Relaxed structures: Pnma Ir3Si4(100) on Fm-3m Cu(111)

3 cells of Ir3Si4(100) on 11 of Cu(111), with [011] along [2-31]; the film is strained by −0.5% and −4.9% in the plane and +1.4% along its normal. The learned potential PET-MAD placed the film on the substrate, for up to three pairs of terminations. DFT then relaxed up to 6 Å on each side of the interface, with the rest of the substrate held and the rest of the film rigid, and the same atoms of each slab alone.

The interface (66 Cu, 36 Ir and 48 Si atoms), relaxed in r2SCAN+rVV10:
150
Lattice="-1.262 6.5574 0 -8.8338 -2.1858 0 0 0 43.2" pbc="T T F"
Cu -7.571 -1.462 6.702
Cu -8.833 0.724 6.702
Cu -6.309 0.724 6.702
Cu -3.785 0.724 6.702
Cu -1.261 0.724 6.702
Cu -7.571 2.909 6.702
Cu -5.047 2.909 6.702
Cu -2.523 2.909 6.702
Cu -6.309 5.095 6.702
Cu -3.785 5.095 6.702
Cu -1.261 5.095 6.702
Cu -8.834 -0.734 8.729
Cu -6.31 -0.734 8.729
Cu -3.786 -0.734 8.729
Cu -7.572 1.452 8.729
Cu -5.048 1.452 8.729
Cu -2.524 1.452 8.729
Cu -8.834 3.638 8.729
Cu -6.31 3.638 8.729
Cu -3.786 3.638 8.729
Cu -1.262 3.638 8.729
Cu -2.524 5.824 8.729
Cu -8.829 -2.184 10.762
Cu -7.567 0.002 10.762
Cu -5.043 0.002 10.762
Cu -2.519 0.002 10.762
Cu -8.829 2.188 10.762
Cu -6.305 2.188 10.762
Cu -3.781 2.188 10.762
Cu -1.257 2.188 10.762
Cu -7.567 4.374 10.762
Cu -5.043 4.374 10.762
Cu -2.519 4.374 10.762
Cu -7.569 -1.462 12.799
Cu -8.812 0.731 12.816
Cu -6.314 0.739 12.81
Cu -3.786 0.732 12.836
Cu -1.265 0.73 12.815
Cu -7.574 2.936 12.803
Cu -5.045 2.909 12.805
Cu -2.501 2.904 12.803
Cu -6.287 5.113 12.806
Cu -3.779 5.097 12.821
Cu -1.272 5.094 12.817
Cu -8.832 -0.742 14.847
Cu -6.298 -0.734 14.805
Cu -3.742 3.592 14.809
Cu -6.304 3.655 14.838
Cu -3.731 -0.729 14.905
Cu -5.084 1.445 14.887
Cu -2.53 1.434 14.899
Cu -7.561 1.554 14.864
Cu -8.883 3.622 14.86
Cu -1.204 3.611 14.864
Cu -2.538 5.863 14.878
Cu -7.54 0.136 16.727
Cu -4.929 4.25 16.8
Cu -7.673 4.36 16.81
Cu -2.444 4.412 16.759
Cu -5.019 -0.097 16.892
Cu -3.847 2.01 16.939
Cu -1.3 2.144 16.934
Cu -0.004 0.014 16.991
Cu -6.298 2.199 17.092
Cu -8.838 2.246 17.222
Cu -2.482 -0.071 17.334
Si -8.419 -0.558 18.642
Si -2.879 3.18 18.601
Si -6.287 4.737 18.556
Ir -2.037 5.269 19.319
Ir -4.215 0.236 19.438
Ir -7.492 1.53 19.412
Ir -5.057 2.919 19.416
Ir -8.377 4.186 19.498
Ir -1.713 1.352 19.573
Si -0.819 3.459 20.012
Si -4.191 4.989 19.969
Si -6.326 -0.281 20.055
Si -0.132 0.312 21.075
Si -3.557 1.851 21.101
Si -6.85 3.197 21.082
Si -4.451 -0.496 21.823
Si -7.804 0.913 21.828
Si -2.336 4.591 21.806
Ir -6.733 -1.247 22.214
Ir -1.259 2.452 22.209
Ir -4.617 3.913 22.171
Ir -3.749 1.218 23.401
Ir -7.096 2.652 23.392
Ir -1.641 6.306 23.389
Si -6.035 0.479 23.767
Si -9.394 1.949 23.766
Si -3.931 5.598 23.759
Si -1.503 1.815 24.52
Si -4.868 3.272 24.52
Si -8.233 4.729 24.52
Si -4.168 0.172 25.523
Si -7.533 1.63 25.523
Si -2.064 5.273 25.523
Ir -6.323 -0.207 26.148
Ir -0.854 3.436 26.148
Ir -4.22 4.893 26.148
Ir -8.818 -1.433 26.17
Ir -3.349 2.21 26.17
Ir -6.714 3.667 26.17
Si -2.127 0.385 27.181
Si -5.492 1.842 27.181
Si -8.858 3.299 27.181
Si -8.225 0.019 27.982
Si -2.757 3.662 27.982
Si -6.122 5.119 27.982
Ir -0.22 0.156 29.018
Ir -6.08 0.386 28.995
Ir -3.586 1.613 29.018
Ir -9.445 1.843 28.995
Ir -6.951 3.07 29.018
Ir -3.977 5.486 28.995
Si -6.9 -1.65 29.642
Si -1.432 1.993 29.642
Si -4.797 3.45 29.642
Si -4.234 -0.006 30.647
Si -7.599 1.452 30.647
Si -2.13 5.095 30.647
Si -8.761 -1.341 31.401
Si -3.292 2.302 31.401
Si -6.657 3.759 31.401
Ir -6.463 -0.617 31.762
Ir -0.994 3.026 31.762
Ir -4.359 4.483 31.762
Ir -3.981 0.62 32.951
Ir -7.346 2.077 32.951
Ir -1.877 5.72 32.951
Si -1.698 1.303 33.369
Si -5.063 2.76 33.369
Si -8.428 4.218 33.369
Si -6.219 -0.012 34.05
Si -0.751 3.631 34.05
Si -4.116 5.088 34.05
Si -0.193 0.143 35.196
Si -3.559 1.601 35.196
Si -6.924 3.058 35.196
Ir -4.412 -0.497 35.587
Ir -7.777 0.96 35.587
Ir -2.309 4.603 35.587
Ir -6.874 -1.669 35.71
Ir -1.405 1.974 35.71
Ir -4.77 3.431 35.71
Si -2.29 -0.157 36.584
Si -5.655 1.3 36.584
Si -9.02 2.757 36.584

The strained slab of Pnma Ir3Si4(100) alone (36 Ir and 48 Si atoms), relaxed in r2SCAN+rVV10:
84
Lattice="-1.262 6.5574 0 -8.8338 -2.1858 0 0 0 32" pbc="T T F"
Si -8.425 -0.558 6.946
Si -2.956 3.085 6.946
Si -6.322 4.542 6.946
Ir -4.162 0.12 7.876
Ir -7.527 1.578 7.876
Ir -2.058 5.221 7.876
Ir -1.708 1.311 7.986
Ir -5.073 2.768 7.986
Ir -8.438 4.226 7.986
Si -6.318 -0.253 8.336
Si -0.849 3.39 8.336
Si -4.214 4.847 8.336
Si -0.144 0.336 9.521
Si -3.51 1.793 9.521
Si -6.875 3.251 9.521
Si -4.451 -0.544 10.207
Si -7.816 0.914 10.207
Si -2.348 4.557 10.207
Ir -6.731 -1.223 10.614
Ir -1.263 2.42 10.614
Ir -4.628 3.877 10.614
Ir -3.751 1.18 11.805
Ir -7.117 2.637 11.805
Ir -1.648 6.28 11.805
Si -6.04 0.47 12.171
Si -9.405 1.927 12.171
Si -3.936 5.57 12.171
Si -1.511 1.794 12.933
Si -4.876 3.251 12.933
Si -8.242 4.708 12.933
Si -4.176 0.151 13.936
Si -7.541 1.609 13.936
Si -2.073 5.252 13.936
Ir -8.826 -1.454 14.582
Ir -6.331 -0.228 14.561
Ir -3.357 2.189 14.582
Ir -0.862 3.415 14.561
Ir -6.723 3.646 14.582
Ir -4.228 4.872 14.561
Si -2.135 0.364 15.594
Si -5.501 1.821 15.594
Si -8.866 3.278 15.594
Si -8.234 -0.002 16.394
Si -2.765 3.641 16.394
Si -6.13 5.098 16.394
Ir -0.229 0.135 17.431
Ir -6.088 0.365 17.408
Ir -3.594 1.592 17.431
Ir -9.453 1.822 17.408
Ir -6.959 3.049 17.431
Ir -3.985 5.465 17.408
Si -6.908 -1.671 18.055
Si -1.44 1.972 18.055
Si -4.805 3.429 18.055
Si -4.242 -0.027 19.059
Si -7.607 1.431 19.059
Si -2.139 5.074 19.059
Si -8.769 -1.362 19.814
Si -3.3 2.281 19.814
Si -6.666 3.738 19.814
Ir -6.471 -0.638 20.174
Ir -1.002 3.005 20.174
Ir -4.367 4.462 20.174
Ir -3.989 0.599 21.363
Ir -7.354 2.056 21.363
Ir -1.885 5.699 21.363
Si -1.706 1.282 21.781
Si -5.071 2.739 21.781
Si -8.437 4.197 21.781
Si -6.228 -0.033 22.463
Si -0.759 3.61 22.463
Si -4.124 5.067 22.463
Si -0.202 0.122 23.609
Si -3.567 1.58 23.609
Si -6.932 3.037 23.609
Ir -4.42 -0.518 24
Ir -7.786 0.939 24
Ir -2.317 4.582 24
Ir -6.882 -1.69 24.123
Ir -1.413 1.953 24.123
Ir -4.779 3.41 24.123
Si -2.298 -0.178 24.996
Si -5.663 1.279 24.996
Si -9.028 2.736 24.996

The interface (66 Cu, 36 Ir and 48 Si atoms), relaxed in r2SCAN+rVV10:
150
Lattice="-1.262 6.5574 0 -8.8338 -2.1858 0 0 0 44.8" pbc="T T F"
Cu -7.571 -1.462 7.289
Cu -8.833 0.724 7.289
Cu -6.309 0.724 7.289
Cu -3.785 0.724 7.289
Cu -1.261 0.724 7.289
Cu -7.571 2.909 7.289
Cu -5.047 2.909 7.289
Cu -2.523 2.909 7.289
Cu -6.309 5.095 7.289
Cu -3.785 5.095 7.289
Cu -1.261 5.095 7.289
Cu -8.834 -0.734 9.317
Cu -6.31 -0.734 9.317
Cu -3.786 -0.734 9.317
Cu -7.572 1.452 9.317
Cu -5.048 1.452 9.317
Cu -2.524 1.452 9.317
Cu -8.834 3.638 9.317
Cu -6.31 3.638 9.317
Cu -3.786 3.638 9.317
Cu -1.262 3.638 9.317
Cu -2.524 5.824 9.317
Cu -8.829 -2.184 11.349
Cu -7.567 0.002 11.349
Cu -5.043 0.002 11.349
Cu -2.519 0.002 11.349
Cu -8.829 2.188 11.349
Cu -6.305 2.188 11.349
Cu -3.781 2.188 11.349
Cu -1.257 2.188 11.349
Cu -7.567 4.374 11.349
Cu -5.043 4.374 11.349
Cu -2.519 4.374 11.349
Cu -7.568 -1.458 13.408
Cu -8.828 0.723 13.396
Cu -6.298 0.728 13.387
Cu -3.78 0.735 13.408
Cu -1.258 0.73 13.393
Cu -7.573 2.926 13.414
Cu -5.048 2.911 13.406
Cu -2.511 2.919 13.389
Cu -6.292 5.094 13.393
Cu -3.773 5.101 13.391
Cu -1.244 5.109 13.407
Cu -6.28 -0.764 15.413
Cu -3.756 -0.74 15.432
Cu -7.556 1.451 15.408
Cu -2.515 1.468 15.436
Cu -3.773 3.629 15.429
Cu -1.24 3.649 15.432
Cu -2.506 5.844 15.436
Cu -8.854 -0.755 15.473
Cu -5.062 1.442 15.464
Cu -6.307 3.617 15.48
Cu -8.855 3.669 15.515
Cu -7.53 -0.054 17.36
Cu -2.462 0.055 17.447
Cu -8.743 2.204 17.443
Cu -2.49 4.44 17.433
Cu -4.982 -0.046 17.467
Cu -3.811 2.099 17.484
Cu -1.276 2.244 17.526
Cu -7.559 4.319 17.549
Cu -5.003 4.319 17.475
Cu -6.291 2.155 17.616
Cu -1.286 6.54 17.992
Si -3.173 3.279 19.333
Si -8.611 -0.094 19.394
Si -6.341 5.062 19.413
Ir -6.345 0.486 19.657
Ir -1.008 4.094 19.689
Ir -4.052 5.44 19.683
Ir -7.172 3.244 20.722
Ir -0.444 0.269 20.77
Ir -3.859 1.64 20.852
Si -7.024 -1.248 21.138
Si -1.587 2.345 21.187
Si -4.902 3.79 21.169
Si -2.705 -0.455 21.926
Si -6.11 1.031 21.922
Si -9.464 2.471 21.924
Si -8.92 -1.039 22.908
Si -3.455 2.595 22.942
Si -6.83 4.066 22.88
Ir -6.766 -0.65 23.549
Ir -4.67 4.437 23.547
Ir -4.254 0.557 23.609
Ir -7.63 2.03 23.579
Ir -1.295 2.985 23.565
Ir -2.155 5.667 23.595
Si -2.102 0.948 24.587
Si -5.479 2.404 24.581
Si -8.832 3.873 24.577
Si -4.845 -0.886 25.411
Si -8.21 0.571 25.411
Si -2.741 4.214 25.411
Ir -6.99 -1.253 26.425
Ir -4.016 1.163 26.447
Ir -1.522 2.39 26.425
Ir -7.381 2.62 26.447
Ir -4.887 3.848 26.425
Ir -1.912 6.263 26.447
Si -2.804 -0.674 27.071
Si -6.17 0.783 27.071
Si -9.535 2.24 27.071
Si -8.836 -0.861 28.076
Si -3.368 2.782 28.076
Si -6.733 4.239 28.076
Si -4.309 0.474 28.83
Si -7.674 1.931 28.83
Si -2.206 5.574 28.83
Ir -6.602 -0.248 29.193
Ir -1.134 3.395 29.193
Ir -4.499 4.852 29.193
Ir -0.244 0.73 30.395
Ir -3.609 2.188 30.395
Ir -6.974 3.645 30.395
Si -2.536 0.007 30.76
Si -5.902 1.464 30.76
Si -9.267 2.921 30.76
Si -6.847 -0.843 31.513
Si -1.379 2.8 31.513
Si -4.744 4.257 31.513
Si -4.039 1.156 32.527
Si -7.404 2.614 32.527
Si -1.935 6.256 32.527
Ir -2.826 -0.673 33.148
Ir -8.689 -0.425 33.11
Ir -6.191 0.784 33.148
Ir -9.556 2.241 33.148
Ir -3.221 3.218 33.11
Ir -6.586 4.675 33.11
Si -2.001 1.373 34.182
Si -5.366 2.83 34.182
Si -8.732 4.287 34.182
Si -4.761 -0.5 35.022
Si -8.126 0.958 35.022
Si -2.658 4.601 35.022
Ir -8.957 -1.132 35.911
Ir -3.489 2.511 35.911
Ir -6.854 3.968 35.911
Ir -2.62 -0.137 36.023
Ir -5.985 1.32 36.023
Ir -9.351 2.777 36.023
Si -6.807 -0.758 36.628
Si -1.339 2.885 36.628
Si -4.704 4.342 36.628
Si -4.118 0.995 37.603
Si -7.483 2.453 37.603
Si -2.015 6.096 37.603

The strained slab of Pnma Ir3Si4(100) alone (36 Ir and 48 Si atoms), relaxed in r2SCAN+rVV10:
84
Lattice="-1.262 6.5574 0 -8.8338 -2.1858 0 0 0 32" pbc="T T F"
Si -3.183 3.211 6.788
Si -8.576 -0.052 6.916
Si -6.343 4.958 6.932
Ir -6.308 0.36 7.255
Ir -1.064 4.053 7.265
Ir -4.052 5.321 7.272
Ir -0.463 0.268 8.312
Ir -3.863 1.566 8.388
Ir -7.187 3.148 8.361
Si -7.039 -1.333 8.646
Si -1.605 2.311 8.683
Si -4.906 3.703 8.687
Si -9.453 2.491 9.442
Si -2.689 -0.474 9.454
Si -6.096 1.021 9.46
Si -8.908 -1.026 10.426
Si -6.8 4.085 10.449
Si -3.436 2.584 10.457
Ir -6.758 -0.644 11.084
Ir -4.237 0.551 11.137
Ir -7.616 2.037 11.131
Ir -1.286 2.99 11.081
Ir -4.636 4.425 11.084
Ir -2.133 5.676 11.135
Si -2.085 0.952 12.12
Si -5.459 2.397 12.122
Si -8.821 3.875 12.118
Si -4.833 -0.889 12.946
Si -8.199 0.568 12.946
Si -2.73 4.211 12.946
Ir -6.979 -1.256 13.959
Ir -4.005 1.159 13.982
Ir -1.51 2.387 13.959
Ir -7.37 2.616 13.982
Ir -4.876 3.844 13.959
Ir -1.901 6.259 13.982
Si -2.793 -0.678 14.606
Si -6.159 0.779 14.606
Si -9.524 2.237 14.606
Si -8.825 -0.865 15.611
Si -3.357 2.778 15.611
Si -6.722 4.235 15.611
Si -4.298 0.47 16.365
Si -7.663 1.928 16.365
Si -2.195 5.571 16.365
Ir -6.591 -0.252 16.727
Ir -1.123 3.391 16.727
Ir -4.488 4.849 16.727
Ir -0.233 0.727 17.929
Ir -3.598 2.184 17.929
Ir -6.963 3.641 17.929
Si -2.525 0.003 18.295
Si -5.891 1.46 18.295
Si -9.256 2.918 18.295
Si -6.836 -0.847 19.047
Si -1.367 2.796 19.047
Si -4.733 4.254 19.047
Si -4.028 1.153 20.062
Si -7.393 2.61 20.062
Si -1.924 6.253 20.062
Ir -8.678 -0.428 20.645
Ir -3.21 3.215 20.645
Ir -6.575 4.672 20.645
Ir -2.815 -0.677 20.682
Ir -6.18 0.781 20.682
Ir -9.545 2.238 20.682
Si -1.99 1.369 21.716
Si -5.355 2.826 21.716
Si -8.72 4.283 21.716
Si -4.75 -0.503 22.557
Si -8.115 0.954 22.557
Si -2.647 4.597 22.557
Ir -8.946 -1.135 23.445
Ir -3.477 2.508 23.445
Ir -6.843 3.965 23.445
Ir -2.609 -0.141 23.557
Ir -5.974 1.316 23.557
Ir -9.339 2.774 23.557
Si -6.796 -0.761 24.163
Si -1.328 2.882 24.163
Si -4.693 4.339 24.163
Si -4.107 0.992 25.137
Si -7.472 2.449 25.137
Si -2.003 6.092 25.137

The interface (66 Cu, 36 Ir and 48 Si atoms), relaxed in r2SCAN+rVV10:
150
Lattice="-1.262 6.5574 0 -8.8338 -2.1858 0 0 0 43.2" pbc="T T F"
Cu -7.571 -1.462 6.617
Cu -8.833 0.724 6.617
Cu -6.309 0.724 6.617
Cu -3.785 0.724 6.617
Cu -1.261 0.724 6.617
Cu -7.571 2.909 6.617
Cu -5.047 2.909 6.617
Cu -2.523 2.909 6.617
Cu -6.309 5.095 6.617
Cu -3.785 5.095 6.617
Cu -1.261 5.095 6.617
Cu -8.834 -0.734 8.645
Cu -6.31 -0.734 8.645
Cu -3.786 -0.734 8.645
Cu -7.572 1.452 8.645
Cu -5.048 1.452 8.645
Cu -2.524 1.452 8.645
Cu -8.834 3.638 8.645
Cu -6.31 3.638 8.645
Cu -3.786 3.638 8.645
Cu -1.262 3.638 8.645
Cu -2.524 5.824 8.645
Cu -8.829 -2.184 10.677
Cu -7.567 0.002 10.677
Cu -5.043 0.002 10.677
Cu -2.519 0.002 10.677
Cu -8.829 2.188 10.677
Cu -6.305 2.188 10.677
Cu -3.781 2.188 10.677
Cu -1.257 2.188 10.677
Cu -7.567 4.374 10.677
Cu -5.043 4.374 10.677
Cu -2.519 4.374 10.677
Cu -7.593 -1.435 12.72
Cu -8.823 0.708 12.735
Cu -6.28 0.724 12.695
Cu -3.784 0.737 12.722
Cu -2.542 2.92 12.699
Cu -6.32 5.076 12.732
Cu -3.766 5.099 12.703
Cu -1.234 5.098 12.7
Cu -1.253 0.741 12.764
Cu -7.555 2.921 12.761
Cu -5.065 2.943 12.764
Cu -6.345 -0.762 14.73
Cu -3.759 -0.775 14.677
Cu -7.489 1.39 14.707
Cu -1.279 3.596 14.687
Cu -8.831 3.722 14.742
Cu -2.448 5.78 14.732
Cu -5.045 1.512 14.769
Cu -2.543 1.504 14.761
Cu -3.814 3.645 14.811
Cu -8.896 -0.742 14.985
Cu -6.345 3.646 15.023
Cu -8.782 2.168 16.447
Cu -5.003 -0.059 16.543
Cu -2.462 0.007 16.574
Cu -2.464 4.239 16.801
Cu -7.535 -0.063 16.935
Cu -3.757 2.108 16.933
Cu -4.947 4.348 17.082
Cu -1.249 6.405 17.14
Cu -6.381 2.202 17.158
Cu -7.513 4.437 17.228
Cu -1.152 2.169 17.348
Si -5.317 0.69 18.595
Si -8.795 2.108 18.575
Si -3.301 5.771 18.575
Si -8.237 -1.264 19.186
Si -2.783 2.339 19.175
Si -6.12 3.773 19.177
Ir -6.084 -0.976 20.071
Ir -3.546 0.29 20.132
Ir -6.926 1.728 20.062
Ir -0.642 2.693 20.124
Ir -3.993 4.144 20.101
Ir -1.458 5.402 20.083
Si -4.771 2.119 21.046
Si -8.128 3.572 21.026
Si -1.395 0.665 21.056
Si -7.54 0.229 21.856
Si -2.076 3.881 21.866
Si -5.444 5.327 21.876
Ir -0.846 2.05 22.932
Ir -6.725 2.272 22.93
Ir -4.219 3.504 22.926
Ir -7.585 4.956 22.915
Ir -1.261 5.92 22.939
Ir -3.363 0.817 22.96
Si -5.519 0.441 23.541
Si -8.877 1.908 23.54
Si -3.411 5.545 23.545
Si -8.171 -1.195 24.567
Si -2.703 2.449 24.567
Si -6.068 3.906 24.567
Si -3.644 0.141 25.321
Si -7.009 1.598 25.321
Si -1.541 5.241 25.321
Ir -5.937 -0.581 25.684
Ir -9.302 0.876 25.684
Ir -3.834 4.519 25.684
Ir -8.412 -1.789 26.885
Ir -2.944 1.855 26.885
Ir -6.309 3.312 26.885
Si -1.871 -0.326 27.251
Si -5.236 1.131 27.251
Si -8.602 2.588 27.251
Si -6.182 -1.176 28.003
Si -0.713 2.467 28.003
Si -4.079 3.924 28.003
Si -3.375 0.825 29.008
Si -6.74 2.283 29.008
Si -1.272 5.926 29.008
Ir -8.025 -0.779 29.65
Ir -5.529 0.447 29.63
Ir -8.895 1.904 29.63
Ir -2.557 2.864 29.65
Ir -5.922 4.321 29.65
Ir -3.426 5.547 29.63
Si -1.335 1.038 30.668
Si -4.701 2.496 30.668
Si -8.066 3.953 30.668
Si -4.067 -0.786 31.464
Si -7.433 0.671 31.464
Si -1.964 4.314 31.464
Ir -8.257 -1.396 32.485
Ir -1.923 -0.411 32.46
Ir -5.288 1.046 32.46
Ir -2.788 2.247 32.485
Ir -8.653 2.503 32.46
Ir -6.153 3.705 32.485
Si -6.1 -1.008 33.123
Si -0.631 2.635 33.123
Si -3.997 4.093 33.123
Si -3.455 0.596 34.124
Si -6.821 2.053 34.124
Si -1.352 5.696 34.124
Si -7.966 -0.686 34.893
Si -2.497 2.957 34.893
Si -5.863 4.414 34.893
Ir -5.699 -0.052 35.225
Ir -9.064 1.405 35.225
Ir -3.596 5.048 35.225
Ir -3.212 1.284 36.319
Ir -6.577 2.741 36.319
Ir -9.942 4.199 36.319
Si -0.978 1.828 36.669
Si -4.343 3.285 36.669
Si -7.709 4.742 36.669

The strained slab of Pnma Ir3Si4(100) alone (36 Ir and 48 Si atoms), relaxed in r2SCAN+rVV10:
84
Lattice="-1.262 6.5574 0 -8.8338 -2.1858 0 0 0 32" pbc="T T F"
Si -5.395 0.671 6.929
Si -8.76 2.128 6.929
Si -3.292 5.771 6.929
Si -8.208 -1.295 7.827
Si -2.739 2.348 7.827
Si -6.105 3.805 7.827
Ir -6.065 -0.947 8.547
Ir -3.559 0.28 8.459
Ir -6.924 1.737 8.459
Ir -0.596 2.696 8.547
Ir -3.962 4.153 8.547
Ir -1.455 5.38 8.459
Si -1.414 0.649 9.474
Si -4.779 2.107 9.474
Si -8.144 3.564 9.474
Si -7.53 0.239 10.292
Si -2.062 3.882 10.292
Si -5.427 5.339 10.292
Ir -3.349 0.809 11.362
Ir -0.843 2.035 11.35
Ir -6.714 2.267 11.362
Ir -4.208 3.492 11.35
Ir -7.573 4.95 11.35
Ir -1.246 5.91 11.362
Si -5.502 0.435 11.968
Si -8.868 1.892 11.968
Si -3.399 5.535 11.968
Si -8.161 -1.196 12.991
Si -2.692 2.447 12.991
Si -6.058 3.904 12.991
Si -3.634 0.139 13.746
Si -6.999 1.596 13.746
Si -1.531 5.239 13.746
Ir -5.927 -0.583 14.108
Ir -9.292 0.874 14.108
Ir -3.824 4.517 14.108
Ir -8.402 -1.79 15.31
Ir -2.934 1.853 15.31
Ir -6.299 3.31 15.31
Si -1.861 -0.328 15.676
Si -5.226 1.129 15.676
Si -8.592 2.586 15.676
Si -6.172 -1.178 16.428
Si -0.703 2.465 16.428
Si -4.069 3.922 16.428
Si -3.365 0.824 17.433
Si -6.73 2.281 17.433
Si -1.262 5.924 17.433
Ir -8.015 -0.781 18.075
Ir -5.52 0.445 18.055
Ir -8.885 1.902 18.055
Ir -2.547 2.862 18.075
Ir -5.912 4.319 18.075
Ir -3.416 5.545 18.055
Si -1.325 1.037 19.093
Si -4.691 2.494 19.093
Si -8.056 3.951 19.093
Si -4.057 -0.787 19.889
Si -7.423 0.67 19.889
Si -1.954 4.313 19.889
Ir -8.247 -1.397 20.91
Ir -1.913 -0.413 20.884
Ir -5.278 1.044 20.884
Ir -2.778 2.246 20.91
Ir -8.643 2.501 20.884
Ir -6.143 3.703 20.91
Si -6.09 -1.009 21.547
Si -0.622 2.634 21.547
Si -3.987 4.091 21.547
Si -3.446 0.594 22.549
Si -6.811 2.051 22.549
Si -1.342 5.694 22.549
Si -7.956 -0.688 23.317
Si -2.487 2.955 23.317
Si -5.853 4.413 23.317
Ir -5.689 -0.054 23.65
Ir -9.054 1.404 23.65
Ir -3.586 5.047 23.65
Ir -3.202 1.283 24.743
Ir -6.567 2.74 24.743
Ir -9.932 4.197 24.743
Si -0.968 1.826 25.093
Si -4.333 3.284 25.093
Si -7.699 4.741 25.093
